Relaxed point defects in CuAlSiSe4 (I-4)

Each is one defect in a periodic cell, named by the atoms that it adds and removes. Nearby atoms may have rearranged, and its site needn't be the most stable one. Unless it was free, the lattice is the bulk crystal's, which may come from another functional.

Se in place of one Cu atom (Al8Cu7Se33Si8, charge +2, atomic moments summing to 0.8 μB), relaxed in r2SCAN+rVV10:
56
Lattice="-11.1519 0 0 0 -11.1519 0 -5.5759 -5.5759 10.2643" pbc="T T T"
Cu -11.143 -5.569 0.012
Al -8.284 -2.853 0.048
Se -10.709 -0.527 0.4
Se -4.17 -9.744 1.327
Se -9.648 -9.604 1.45
Se -6.991 -6.951 1.381
Se -1.415 -6.948 1.373
Se -9.759 -4.168 1.395
Se -4.216 -4.227 1.381
Se -6.961 -1.341 1.366
Se -1.599 -1.638 1.591
Si -8.287 -11.112 2.617
Si -2.856 -11.102 2.593
Si -8.38 -5.565 2.583
Si -2.812 -5.601 2.578
Se -12.544 -9.749 3.704
Se -9.767 -6.975 3.741
Se -4.212 -6.986 3.75
Se -9.729 -12.482 3.753
Se -4.197 -12.52 3.772
Se -6.928 -9.698 3.765
Se -12.593 -4.234 3.798
Se -6.975 -4.181 3.75
Cu -2.805 -13.94 5.138
Al -11.167 -11.121 5.126
Al -5.594 -11.132 5.132
Cu -2.785 -8.368 5.1
Cu -8.361 -8.334 5.133
Al -11.167 -5.601 5.137
Al -5.571 -5.568 5.122
Cu -8.365 -2.776 5.104
Se -12.543 -12.536 6.478
Se -6.998 -12.51 6.484
Se -4.185 -9.756 6.502
Se -9.757 -9.749 6.494
Se -12.543 -7.01 6.511
Se -6.98 -6.934 6.523
Se -9.783 -4.177 6.478
Se -4.229 -4.147 6.514
Si -5.633 -8.394 7.615
Si -11.15 -13.923 7.653
Si -5.631 -13.907 7.687
Si -11.148 -8.386 7.695
Se -15.129 -7.077 8.691
Se -7.019 -15.273 8.833
Se -15.369 -12.5 8.834
Se -9.761 -12.531 8.832
Se -12.541 -15.305 8.85
Se -12.522 -9.796 8.88
Se -6.949 -9.739 8.894
Se -9.777 -6.967 8.863
Al -13.898 -13.83 10.148
Cu -11.153 -16.698 10.225
Al -8.355 -13.896 10.226
Cu -11.137 -11.21 10.245
Al -8.467 -8.429 10.206

Cu in place of one Se atom (Al8Cu9Se31Si8, charge +1), relaxed in r2SCAN+rVV10:
56
Lattice="-11.1519 0 0 0 -11.1519 0 -5.5759 -5.5759 10.2643" pbc="T T T"
Cu -5.575 -5.589 0.024
Al -2.802 -2.766 0.059
Se -9.758 -4.201 1.317
Se -9.754 -9.771 1.359
Se -4.122 -9.783 1.382
Se -6.987 -7.003 1.384
Se -1.41 -6.939 1.385
Se -4.175 -4.195 1.409
Se -6.996 -1.384 1.353
Se -1.348 -1.416 1.413
Si -8.384 -5.607 2.54
Si -8.398 -11.174 2.552
Si -2.708 -11.148 2.603
Si -2.791 -5.575 2.604
Se -4.156 -12.524 3.732
Se -9.799 -6.979 3.746
Se -6.997 -4.207 3.711
Se -9.758 -12.497 3.832
Se -7.049 -9.813 3.832
Se -12.488 -9.737 3.809
Se -4.179 -6.977 3.775
Se -12.549 -4.197 3.795
Cu -13.93 -13.906 5.143
Al -5.553 -11.184 5.127
Cu -13.928 -8.361 5.143
Cu -8.341 -8.325 5.11
Al -5.587 -5.564 5.104
Cu -8.366 -2.828 5.096
Al -11.155 -5.586 5.161
Al -11.003 -11.01 5.285
Se -6.952 -12.589 6.467
Se -12.488 -12.5 6.495
Se -4.221 -9.75 6.506
Se -12.424 -7.094 6.528
Se -7.005 -6.945 6.51
Se -9.766 -4.175 6.522
Se -4.197 -4.174 6.497
Cu -9.32 -9.952 6.967
Si -5.575 -13.953 7.707
Si -11.149 -13.915 7.679
Si -10.994 -8.494 7.667
Si -5.627 -8.376 7.655
Se -7.154 -9.76 8.759
Se -12.526 -15.312 8.863
Se -6.976 -15.318 8.893
Se -15.361 -12.549 8.885
Se -9.755 -12.505 8.856
Se -12.49 -9.779 8.866
Se -15.4 -7.028 8.874
Se -9.767 -6.995 8.925
Al -13.946 -13.946 10.243
Cu -5.661 -11.127 10.195
Al -13.918 -8.383 10.214
Cu -11.149 -16.706 10.261
Al -8.348 -13.908 10.262
Cu -5.584 -5.579 10.254

Cu in place of one Se atom (Al8Cu9Se31Si8, charge -1), loosely relaxed in r2SCAN+rVV10:
56
Lattice="-11.1519 0 0 0 -11.1519 0 -5.5759 -5.5759 10.2643" pbc="T T T"
Cu -5.583 -10.966 0.032
Cu -5.617 -5.567 0.084
Al -2.83 -2.706 0.058
Se -6.985 -1.394 1.231
Se -9.727 -9.788 1.288
Se -4.092 -9.698 1.424
Se -7.028 -7.007 1.41
Se -1.388 -6.936 1.384
Se -9.842 -4.236 1.409
Se -4.149 -4.195 1.433
Se -1.356 -1.394 1.422
Si -8.333 -11.213 2.459
Si -2.67 -11.086 2.622
Si -8.441 -5.644 2.592
Si -2.768 -5.575 2.628
Se -9.746 -12.541 3.622
Se -4.118 -12.498 3.73
Se -6.973 -9.81 3.651
Se -7.016 -4.229 3.71
Se -12.436 -9.744 3.831
Se -9.771 -7.045 3.845
Se -4.139 -6.971 3.822
Se -12.534 -4.249 3.876
Cu -8.394 -2.773 5.04
Al -5.575 -11.154 5.061
Cu -8.737 -8.955 5.12
Al -5.635 -5.612 5.117
Cu -13.841 -13.821 5.17
Al -10.53 -10.811 5.17
Cu -13.849 -8.357 5.194
Al -11.157 -5.675 5.261
Se -7.079 -7.135 6.337
Se -6.971 -12.551 6.434
Se -12.299 -12.344 6.351
Se -4.234 -9.762 6.482
Se -4.22 -4.159 6.454
Se -9.76 -4.137 6.505
Se -12.373 -7.157 6.663
Cu -9.344 -10.063 7.216
Si -11.135 -13.81 7.603
Si -5.68 -8.399 7.61
Si -5.59 -13.929 7.652
Si -10.924 -8.593 7.916
Se -6.999 -15.287 8.85
Se -12.503 -15.209 8.816
Se -15.367 -12.525 8.834
Se -7.183 -9.745 8.783
Se -9.762 -12.432 8.871
Se -15.472 -7.045 8.854
Se -12.637 -9.792 8.994
Se -9.789 -6.877 9.039
Al -13.955 -13.915 10.208
Al -8.349 -13.867 10.247
Cu -5.666 -11.124 10.175
Cu -5.635 -5.563 10.221
Al -14.04 -8.412 10.261

Cu in place of one Se atom (Al8Cu9Se31Si8, charge -3), loosely relaxed in r2SCAN+rVV10:
56
Lattice="-11.1519 0 0 0 -11.1519 0 -5.5759 -5.5759 10.2643" pbc="T T T"
Cu -5.524 -10.912 0.024
Cu -5.681 -5.625 0.081
Al -2.766 -2.668 0.068
Se -7.015 -1.363 1.14
Se -9.698 -9.812 1.206
Se -1.398 -6.933 1.315
Se -4.105 -4.243 1.324
Se -4.098 -9.643 1.448
Se -9.851 -4.205 1.409
Se -7.05 -6.972 1.495
Se -1.399 -1.377 1.498
Si -8.335 -11.213 2.433
Si -2.751 -5.581 2.591
Si -8.451 -5.56 2.809
Si -2.737 -11.074 2.87
Se -9.718 -12.53 3.629
Se -4.381 -12.784 3.692
Se -6.986 -9.847 3.668
Se -6.753 -4.011 3.68
Se -12.185 -9.584 3.84
Se -4.091 -6.941 3.85
Se -9.921 -7.264 3.858
Se -12.54 -4.285 3.883
Al -5.614 -11.289 5.031
Cu -8.3 -2.757 5.025
Al -5.575 -5.511 5.111
Cu -2.817 -13.891 5.165
Al -10.5 -10.782 5.187
Cu -8.734 -8.96 5.173
Cu -13.721 -8.337 5.196
Al -11.178 -5.779 5.242
Se -12.341 -12.391 6.256
Se -7.058 -7.11 6.255
Se -4.239 -9.783 6.356
Se -9.763 -4.15 6.406
Se -7.001 -12.532 6.551
Se -4.175 -4.206 6.604
Se -12.433 -7.073 6.792
Cu -9.372 -10.151 7.24
Si -11.142 -13.813 7.516
Si -5.678 -8.417 7.515
Si -5.582 -13.93 7.702
Si -10.914 -8.57 7.899
Se -7.181 -9.719 8.737
Se -12.472 -15.16 8.814
Se -9.795 -12.396 8.789
Se -15.518 -7.077 8.819
Se -7.022 -15.28 8.876
Se -15.353 -12.504 8.86
Se -12.635 -9.786 8.984
Se -9.76 -6.869 9.046
Al -13.899 -13.854 10.243
Al -8.426 -13.858 10.23
Cu -5.657 -11.069 10.158
Al -14.085 -8.435 10.242
Cu -5.699 -5.62 10.241

Cu in place of one Al atom (Al7Cu9Se32Si8, charge -2), relaxed in r2SCAN+rVV10:
56
Lattice="-11.1519 0 0 0 -11.1519 0 -5.5759 -5.5759 10.2643" pbc="T T T"
Cu -11.158 -11.151 0.016
Se -9.722 -9.786 1.39
Se -4.193 -9.761 1.37
Se -6.985 -6.968 1.359
Se -1.429 -6.953 1.357
Se -9.727 -4.193 1.359
Se -4.16 -4.183 1.355
Se -6.961 -1.391 1.367
Se -1.429 -1.371 1.395
Si -8.394 -11.232 2.619
Si -2.76 -11.071 2.617
Si -8.366 -5.589 2.559
Si -2.787 -5.561 2.564
Se -9.786 -12.538 3.744
Se -12.522 -9.768 3.748
Se -4.168 -12.512 3.763
Se -6.993 -9.786 3.764
Se -9.745 -6.963 3.76
Se -4.178 -6.944 3.751
Se -12.565 -4.182 3.763
Se -6.985 -4.209 3.756
Cu -11.155 -11.158 5.133
Al -5.578 -11.15 5.126
Cu -13.908 -8.382 5.077
Al -11.153 -5.574 5.131
Al -5.574 -5.574 5.125
Cu -8.396 -2.761 5.083
Cu -13.925 -13.912 5.169
Cu -8.391 -8.385 5.173
Se -6.964 -12.564 6.497
Se -12.543 -12.523 6.511
Se -9.766 -9.778 6.52
Se -4.189 -9.739 6.496
Se -12.514 -6.988 6.495
Se -6.935 -6.984 6.499
Se -9.799 -4.156 6.496
Se -4.212 -4.175 6.51
Si -11.072 -8.39 7.645
Si -11.241 -13.908 7.65
Si -5.594 -13.941 7.702
Si -5.558 -8.363 7.704
Se -12.548 -15.347 8.898
Se -6.979 -15.319 8.902
Se -15.352 -12.577 8.899
Se -9.789 -12.573 8.867
Se -12.525 -9.724 8.866
Se -6.962 -9.727 8.893
Se -15.334 -6.981 8.908
Se -9.756 -6.954 8.888
Cu -11.152 -11.145 10.237
Al -13.941 -13.978 10.262
Al -8.41 -13.938 10.26
Cu -5.576 -11.145 10.254
Al -13.898 -8.364 10.261
Al -8.361 -8.322 10.258
Cu -11.145 -5.577 10.258

Cu in place of one Al atom (Al7Cu9Se32Si8, charge -1, atomic moments summing to 0.8 μB), relaxed in r2SCAN+rVV10:
56
Lattice="-11.1519 0 0 0 -11.1519 0 -5.5759 -5.5759 10.2643" pbc="T T T"
Cu -0.007 -11.153 0.014
Al -8.366 -8.392 0.001
Al -2.784 -2.759 0
Se -9.74 -9.773 1.385
Se -4.186 -9.768 1.354
Se -6.982 -6.968 1.364
Se -1.422 -6.954 1.366
Se -9.735 -4.188 1.368
Se -4.171 -4.176 1.362
Se -6.953 -1.398 1.352
Se -1.421 -1.376 1.395
Si -8.376 -11.206 2.568
Si -2.763 -11.084 2.598
Si -8.362 -5.586 2.56
Si -2.794 -5.562 2.557
Se -12.544 -9.755 3.742
Se -4.179 -6.95 3.744
Se -9.73 -12.492 3.787
Se -4.168 -12.514 3.756
Se -7 -9.791 3.767
Se -9.748 -6.96 3.759
Se -12.565 -4.187 3.764
Se -6.976 -4.202 3.751
Cu -11.184 -11.16 5.13
Al -5.57 -11.15 5.131
Cu -2.776 -8.377 5.083
Al -11.152 -5.574 5.134
Al -5.569 -5.575 5.119
Cu -8.367 -2.765 5.092
Cu -13.913 -13.89 5.173
Cu -8.401 -8.401 5.184
Se -6.953 -12.563 6.505
Se -9.77 -9.811 6.523
Se -4.19 -9.739 6.504
Se -12.519 -6.995 6.491
Se -6.951 -6.979 6.498
Se -9.789 -4.158 6.497
Se -4.197 -4.168 6.509
Se -12.554 -12.499 6.556
Si -11.21 -13.912 7.665
Si -5.585 -13.941 7.712
Si -11.113 -8.399 7.66
Si -5.569 -8.367 7.701
Se -12.547 -15.335 8.886
Se -6.975 -15.327 8.894
Se -15.35 -12.567 8.902
Se -9.782 -12.568 8.875
Se -12.542 -9.745 8.869
Se -6.974 -9.739 8.886
Se -15.345 -6.98 8.896
Se -9.754 -6.98 8.866
Cu -11.152 -11.146 10.243
Cu -11.141 -5.583 10.238
Al -8.39 -13.938 10.258
Cu -5.58 -11.142 10.259
Al -13.914 -8.365 10.255

Cu in place of one Si atom (Al8Cu9Se32Si7, charge -3), relaxed in r2SCAN+rVV10:
56
Lattice="-11.1519 0 0 0 -11.1519 0 -5.5759 -5.5759 10.2643" pbc="T T T"
Al -2.8 -8.376 0.003
Al -8.354 -8.346 0.003
Cu -5.676 -5.564 0.004
Cu -11.137 -5.55 0
Cu -5.475 -0.005 0.008
Cu -0.029 -0.015 0.007
Se -4.169 -4.175 1.295
Se -6.982 -1.399 1.302
Se -9.739 -9.772 1.355
Se -4.137 -9.736 1.446
Se -7.017 -6.986 1.447
Se -1.414 -6.954 1.358
Se -9.769 -4.188 1.444
Se -1.389 -1.39 1.448
Si -8.341 -11.196 2.514
Si -2.809 -5.527 2.517
Si -2.744 -11.131 2.618
Si -8.412 -5.595 2.617
Se -9.755 -12.551 3.68
Se -6.953 -9.801 3.688
Se -4.206 -6.923 3.684
Se -12.55 -4.171 3.689
Se -4.174 -12.525 3.778
Se -12.54 -9.776 3.836
Se -9.765 -6.957 3.834
Se -6.985 -4.202 3.78
Cu -8.387 -13.915 5.117
Al -5.595 -11.138 5.131
Cu -8.368 -8.455 5.121
Cu -2.777 -8.263 5.108
Al -5.554 -5.586 5.132
Cu -13.922 -2.811 5.122
Al -11.005 -11.108 5.181
Al -11.301 -5.626 5.18
Se -12.49 -12.559 6.465
Se -6.976 -12.539 6.522
Se -9.659 -9.851 6.517
Se -4.209 -9.722 6.467
Se -6.942 -7.003 6.464
Se -12.642 -6.887 6.52
Se -9.817 -4.172 6.466
Se -4.174 -4.191 6.533
Si -11.152 -13.939 7.692
Si -5.578 -13.939 7.693
Cu -11.142 -8.372 7.69
Si -5.577 -8.363 7.71
Se -12.51 -15.308 8.936
Se -6.978 -15.328 8.873
Se -9.795 -12.565 8.932
Se -15.339 -12.548 8.876
Se -12.637 -9.846 8.871
Se -6.969 -9.697 8.93
Se -15.351 -7.028 8.943
Se -9.677 -6.874 8.868
Al -13.889 -8.511 10.221
Al -8.418 -8.209 10.215

Cu in place of one Si atom (Al8Cu9Se32Si7, charge -2, atomic moments summing to 0.8 μB), relaxed in r2SCAN+rVV10:
56
Lattice="-11.1519 0 0 0 -11.1519 0 -5.5759 -5.5759 10.2643" pbc="T T T"
Al -8.36 -8.35 0.005
Al -2.792 -8.375 0.002
Cu -11.131 -5.559 -0.001
Cu -0.028 -0.01 0.009
Se -4.166 -4.172 1.304
Se -6.984 -1.407 1.314
Se -9.739 -9.773 1.364
Se -4.144 -9.766 1.412
Se -7.019 -6.971 1.433
Se -1.411 -6.956 1.362
Se -9.759 -4.179 1.418
Se -1.401 -1.393 1.427
Si -8.35 -11.192 2.526
Si -2.797 -5.53 2.522
Si -2.749 -11.139 2.612
Si -8.411 -5.582 2.612
Se -9.758 -12.542 3.711
Se -6.977 -9.797 3.718
Se -4.188 -6.929 3.697
Se -12.544 -4.176 3.707
Se -4.176 -12.527 3.771
Se -12.537 -9.772 3.824
Se -9.774 -6.951 3.826
Se -6.981 -4.199 3.771
Cu -8.372 -13.916 5.119
Al -5.589 -11.144 5.133
Cu -8.401 -8.453 5.141
Cu -13.915 -8.264 5.122
Al -5.555 -5.581 5.127
Cu -13.927 -2.809 5.117
Al -11.038 -11.113 5.195
Al -11.272 -5.609 5.193
Se -12.503 -12.566 6.476
Se -6.966 -12.543 6.526
Se -4.206 -9.724 6.468
Se -6.938 -7.003 6.46
Se -12.654 -6.864 6.55
Se -9.804 -4.16 6.476
Se -4.181 -4.185 6.527
Se -9.66 -9.861 6.563
Si -11.153 -13.938 7.702
Si -5.575 -13.94 7.7
Cu -11.16 -8.363 7.684
Si -5.573 -8.361 7.704
Se -12.644 -9.852 8.845
Se -9.658 -6.874 8.823
Se -12.514 -15.31 8.938
Se -6.975 -15.328 8.872
Se -15.333 -12.55 8.875
Se -9.792 -12.565 8.936
Se -6.956 -9.71 8.92
Se -15.354 -7.01 8.929
Al -13.898 -8.478 10.204
Al -8.407 -8.243 10.201
Cu -11.055 -5.62 10.247
Cu -11.249 -11.129 10.262

Al in place of one Se atom (Al9Cu8Se31Si8, charge +1), relaxed in r2SCAN+rVV10:
56
Lattice="-11.1519 0 0 0 -11.1519 0 -5.5759 -5.5759 10.2643" pbc="T T T"
Al -2.792 -8.293 0.014
Cu -5.602 -10.984 0.097
Cu -5.62 -5.568 0.075
Al -2.842 -2.712 0.107
Se -9.771 -9.774 1.327
Se -9.806 -4.247 1.318
Se -6.99 -1.392 1.299
Se -7.004 -7.016 1.4
Se -1.406 -6.938 1.398
Se -4.181 -4.196 1.44
Se -1.359 -1.391 1.432
Se -4.124 -9.686 1.471
Si -8.405 -11.218 2.47
Si -8.416 -5.625 2.538
Si -2.706 -11.107 2.616
Si -2.785 -5.571 2.624
Se -9.767 -12.66 3.584
Se -4.139 -12.523 3.728
Se -7.023 -9.87 3.732
Se -7.022 -4.225 3.703
Se -9.804 -6.998 3.773
Se -4.144 -6.97 3.832
Se -12.543 -4.215 3.827
Se -12.449 -9.784 3.852
Cu -8.232 -8.345 5.016
Al -10.888 -11.225 5.117
Al -5.551 -11.193 5.101
Al -5.611 -5.568 5.101
Cu -8.393 -2.797 5.064
Cu -13.946 -13.931 5.161
Cu -13.854 -8.358 5.192
Al -11.156 -5.605 5.215
Se -6.983 -12.566 6.442
Se -12.487 -12.488 6.45
Se -4.24 -9.742 6.491
Se -7.055 -6.958 6.513
Se -4.231 -4.185 6.51
Se -9.762 -4.142 6.524
Se -12.389 -7.092 6.61
Al -9.314 -10.019 6.932
Si -5.648 -8.38 7.64
Si -11.173 -13.892 7.659
Si -5.609 -13.94 7.69
Si -10.932 -8.375 7.911
Se -15.375 -12.538 8.846
Se -7.207 -9.748 8.766
Se -12.532 -15.274 8.87
Se -7.018 -15.284 8.889
Se -9.799 -12.453 8.863
Se -12.515 -9.739 8.924
Se -15.454 -7.042 8.89
Se -9.739 -6.813 9.083
Cu -5.636 -16.71 10.239
Al -13.969 -13.926 10.234
Cu -5.684 -11.166 10.174
Al -13.97 -8.402 10.236

Al in place of one Se atom (Al9Cu8Se31Si8, charge +3), loosely relaxed in r2SCAN+rVV10:
56
Lattice="-11.1519 0 0 0 -11.1519 0 -5.5759 -5.5759 10.2643" pbc="T T T"
Al -2.74 -8.282 0.008
Cu -5.633 -5.527 0.037
Cu -11.11 -5.626 0.071
Al -2.865 -2.715 0.103
Se -9.791 -9.72 1.343
Se -4.271 -9.638 1.292
Se -9.627 -4.235 1.331
Se -6.943 -7.025 1.406
Se -1.408 -6.93 1.44
Se -4.215 -4.166 1.425
Se -6.961 -1.293 1.373
Se -1.442 -1.29 1.397
Si -8.441 -11.12 2.531
Si -2.882 -11.018 2.472
Si -8.342 -5.663 2.618
Si -2.817 -5.535 2.614
Se -9.727 -12.672 3.64
Se -4.25 -12.412 3.684
Se -12.589 -9.703 3.697
Se -6.965 -4.218 3.744
Se -4.168 -6.948 3.805
Se -12.565 -4.133 3.754
Se -9.733 -7.024 3.912
Se -7.368 -9.704 4.059
Al -11.572 -11.62 4.589
Cu -2.814 -13.806 5.071
Al -5.578 -10.984 5.058
Al -11.178 -5.545 5.108
Cu -8.357 -2.837 5.098
Cu -13.915 -8.317 5.178
Al -5.622 -5.602 5.155
Cu -9.02 -8.839 5.843
Se -6.95 -12.519 6.399
Se -12.603 -12.426 6.528
Se -4.165 -9.759 6.541
Se -7.007 -7.083 6.491
Se -12.407 -7.029 6.515
Se -9.777 -4.13 6.49
Se -4.244 -4.089 6.455
Al -8.508 -10.752 7.34
Si -10.793 -8.341 7.529
Si -11.185 -13.898 7.583
Si -5.53 -8.323 7.666
Si -5.565 -13.933 7.767
Se -12.53 -15.248 8.82
Se -9.783 -12.419 8.833
Se -12.308 -9.675 8.752
Se -7.012 -15.293 8.865
Se -15.34 -12.513 8.88
Se -15.337 -7.001 8.926
Se -9.667 -6.879 8.909
Se -6.945 -9.723 9
Cu -5.586 -16.694 10.224
Al -13.788 -8.385 10.198
Cu -11.179 -5.535 10.185
Al -13.935 -13.915 10.257

Al in place of one Se atom (Al9Cu8Se31Si8, charge -1), loosely relaxed in r2SCAN+rVV10:
56
Lattice="-11.1519 0 0 0 -11.1519 0 -5.5759 -5.5759 10.2643" pbc="T T T"
Al -8.397 -8.359 0.008
Cu -5.597 -5.564 0.013
Al -8.392 -2.815 0.033
Al -2.813 -2.724 0.05
Cu -5.608 -11.079 0.101
Se -9.773 -9.765 1.378
Se -4.133 -9.721 1.416
Se -7.004 -6.969 1.381
Se -1.396 -6.981 1.378
Se -9.781 -4.203 1.406
Se -4.152 -4.209 1.397
Se -7.016 -1.399 1.378
Se -1.391 -1.377 1.417
Si -8.393 -11.176 2.568
Si -2.754 -11.12 2.606
Si -8.385 -5.59 2.58
Si -2.771 -5.598 2.579
Se -6.877 -9.775 3.586
Se -9.79 -12.608 3.654
Se -4.174 -12.529 3.746
Se -12.517 -9.821 3.837
Se -9.673 -7.016 3.822
Se -4.151 -6.964 3.79
Se -12.525 -4.26 3.789
Se -6.983 -4.195 3.752
Al -5.589 -11.124 5.087
Cu -8.118 -8.388 5.1
Al -5.545 -5.547 5.125
Cu -8.407 -2.778 5.095
Cu -2.81 -2.845 5.081
Cu -13.898 -8.37 5.162
Al -11.13 -5.667 5.185
Al -11.073 -11.254 5.256
Al -9.496 -9.687 6.394
Se -12.604 -12.646 6.502
Se -6.982 -12.531 6.461
Se -4.235 -9.738 6.51
Se -6.92 -6.894 6.511
Se -9.79 -4.179 6.522
Se -4.202 -4.151 6.529
Se -12.459 -7.057 6.574
Si -11.207 -13.965 7.699
Si -5.601 -13.908 7.685
Si -5.609 -8.34 7.691
Si -11.019 -8.452 7.803
Se -12.565 -15.336 8.933
Se -6.992 -15.296 8.868
Se -15.375 -12.535 8.897
Se -9.811 -12.537 8.863
Se -12.59 -9.746 8.947
Se -7.055 -9.708 8.874
Se -15.375 -7.004 8.923
Se -9.804 -6.899 9.047
Al -8.375 -13.908 10.248
Cu -5.612 -16.705 10.252
Cu -5.627 -11.116 10.252

Al in place of one Se atom (Al9Cu8Se31Si8, charge -3), relaxed in r2SCAN+rVV10:
56
Lattice="-11.1519 0 0 0 -11.1519 0 -5.5759 -5.5759 10.2643" pbc="T T T"
Cu -5.571 -11.142 0.036
Cu -0.112 -11.102 0.002
Al -8.392 -8.28 0.026
Cu -5.64 -5.543 0.056
Al -2.81 -2.71 0.075
Se -1.392 -7.001 1.338
Se -4.153 -9.758 1.389
Se -9.772 -9.741 1.351
Se -9.728 -4.197 1.39
Se -4.145 -4.21 1.413
Se -7.002 -1.395 1.354
Se -6.984 -6.929 1.468
Se -1.461 -1.362 1.482
Si -8.399 -11.151 2.527
Si -2.753 -5.629 2.559
Si -8.341 -5.508 2.649
Si -2.882 -11.163 2.677
Se -9.839 -12.596 3.532
Se -6.9 -9.736 3.537
Se -4.15 -6.993 3.746
Se -12.604 -9.843 3.827
Se -9.665 -6.956 3.818
Se -12.509 -4.285 3.765
Se -4.295 -12.532 3.913
Se -6.964 -4.128 3.907
Cu -8.438 -13.739 5.141
Cu -8.199 -8.354 5.082
Cu -2.849 -2.919 5.111
Al -11.071 -11.213 5.174
Al -5.859 -11.126 5.215
Cu -13.926 -8.371 5.185
Al -11.137 -5.673 5.204
Al -5.426 -5.536 5.179
Al -9.275 -9.972 6.332
Se -12.578 -12.652 6.446
Se -4.309 -9.746 6.499
Se -6.896 -6.905 6.476
Se -9.802 -4.144 6.503
Se -7.628 -11.956 6.563
Se -12.331 -7.2 6.569
Se -3.94 -4.421 6.61
Si -5.516 -13.852 7.335
Si -11.222 -13.96 7.707
Si -10.79 -8.649 7.71
Si -5.596 -8.311 7.719
Se -6.925 -15.258 8.79
Se -15.299 -12.551 8.859
Se -12.549 -9.76 8.899
Se -12.564 -15.315 8.973
Se -9.872 -12.607 8.981
Se -6.96 -9.655 8.997
Se -15.377 -6.99 8.981
Se -9.751 -6.952 8.973
Al -8.322 -14.011 10.202
Cu -16.684 -11.189 10.239
Al -13.92 -8.409 10.256

Al in place of one Se atom (Al9Cu8Se31Si8, charge +2, atomic moments summing to 0.6 μB), loosely relaxed in r2SCAN+rVV10:
56
Lattice="-11.1519 0 0 0 -11.1519 0 -5.5759 -5.5759 10.2643" pbc="T T T"
Cu -5.654 -5.473 0.006
Al -2.876 -2.697 0.038
Al -2.693 -8.34 0.077
Se -9.773 -9.739 1.325
Se -9.69 -4.188 1.303
Se -4.137 -9.715 1.418
Se -6.979 -6.963 1.382
Se -1.376 -6.899 1.427
Se -4.209 -4.144 1.388
Se -1.388 -1.367 1.375
Se -6.967 -1.321 1.351
Si -8.425 -11.15 2.53
Si -2.709 -11.099 2.603
Si -8.393 -5.61 2.592
Si -2.806 -5.508 2.586
Se -9.824 -12.58 3.641
Se -4.186 -12.448 3.731
Se -4.175 -6.927 3.748
Se -6.993 -4.19 3.725
Se -12.573 -4.09 3.727
Se -12.467 -9.727 3.838
Se -9.765 -6.964 3.854
Se -7.373 -9.721 4.034
Al -5.571 -10.995 5.023
Cu -8.444 -2.784 5.024
Cu -2.802 -13.85 5.144
Cu -13.898 -8.287 5.132
Al -5.639 -5.602 5.117
Al -11.194 -5.501 5.083
Al -10.934 -11.107 5.181
Cu -9.351 -9.156 5.881
Se -6.888 -12.613 6.347
Se -7.042 -7.103 6.403
Se -12.482 -12.436 6.493
Se -4.174 -9.745 6.492
Se -12.545 -6.864 6.514
Se -4.218 -4.167 6.479
Se -9.77 -4.126 6.487
Al -8.599 -11.059 7.255
Si -10.968 -8.246 7.478
Si -11.179 -13.911 7.619
Si -5.588 -8.345 7.596
Si -5.54 -13.98 7.757
Se -12.382 -9.638 8.735
Se -12.497 -15.259 8.887
Se -7.013 -15.316 8.858
Se -15.335 -12.527 8.852
Se -9.78 -12.507 8.941
Se -7.043 -9.764 8.873
Se -15.41 -7.023 8.884
Se -9.707 -6.866 8.864
Cu -5.597 -16.703 10.227
Cu -5.566 -11.159 10.247
Al -13.847 -8.362 10.179
Cu -11.104 -16.665 10.263
Al -13.937 -13.908 10.261

Al in place of one Se atom (Al9Cu8Se31Si8, charge -2, atomic moments summing to 0.4 μB), loosely relaxed in r2SCAN+rVV10:
56
Lattice="-11.1519 0 0 0 -11.1519 0 -5.5759 -5.5759 10.2643" pbc="T T T"
Cu -5.586 -11.113 0.022
Al -8.381 -8.29 0.019
Cu -5.631 -5.552 0.081
Al -2.807 -2.717 0.089
Se -9.763 -9.752 1.345
Se -6.98 -1.4 1.341
Se -4.181 -9.742 1.393
Se -1.405 -6.999 1.353
Se -9.703 -4.238 1.372
Se -4.154 -4.201 1.429
Se -6.971 -6.955 1.484
Se -1.469 -1.345 1.477
Si -8.409 -11.187 2.502
Si -2.761 -5.62 2.573
Si -2.896 -11.15 2.664
Si -8.331 -5.538 2.652
Se -9.839 -12.643 3.496
Se -6.943 -9.787 3.591
Se -12.614 -9.815 3.8
Se -9.718 -6.961 3.802
Se -4.15 -6.993 3.765
Se -12.515 -4.262 3.765
Se -4.286 -12.541 3.899
Se -6.981 -4.146 3.91
Cu -8.167 -8.33 5.03
Cu -8.431 -13.721 5.142
Al -11.066 -11.217 5.05
Cu -2.835 -2.905 5.137
Al -5.811 -11.164 5.233
Cu -13.918 -8.36 5.199
Al -11.148 -5.631 5.208
Al -5.459 -5.554 5.18
Se -12.545 -12.603 6.424
Al -9.314 -10.016 6.367
Se -4.284 -9.756 6.507
Se -6.921 -6.947 6.518
Se -9.791 -4.126 6.504
Se -7.601 -11.948 6.574
Se -12.35 -7.153 6.58
Se -3.985 -4.405 6.605
Si -5.527 -13.842 7.359
Si -11.21 -13.933 7.696
Si -10.819 -8.568 7.741
Si -5.582 -8.348 7.743
Se -6.922 -15.249 8.8
Se -12.564 -15.3 8.935
Se -15.29 -12.555 8.857
Se -12.501 -9.773 8.878
Se -9.864 -12.581 8.977
Se -6.963 -9.674 9.012
Se -15.371 -7.006 8.985
Se -9.737 -6.929 8.985
Al -8.33 -13.998 10.21
Cu -16.693 -11.219 10.242
Al -13.895 -8.423 10.246
Cu -5.682 -16.682 10.261
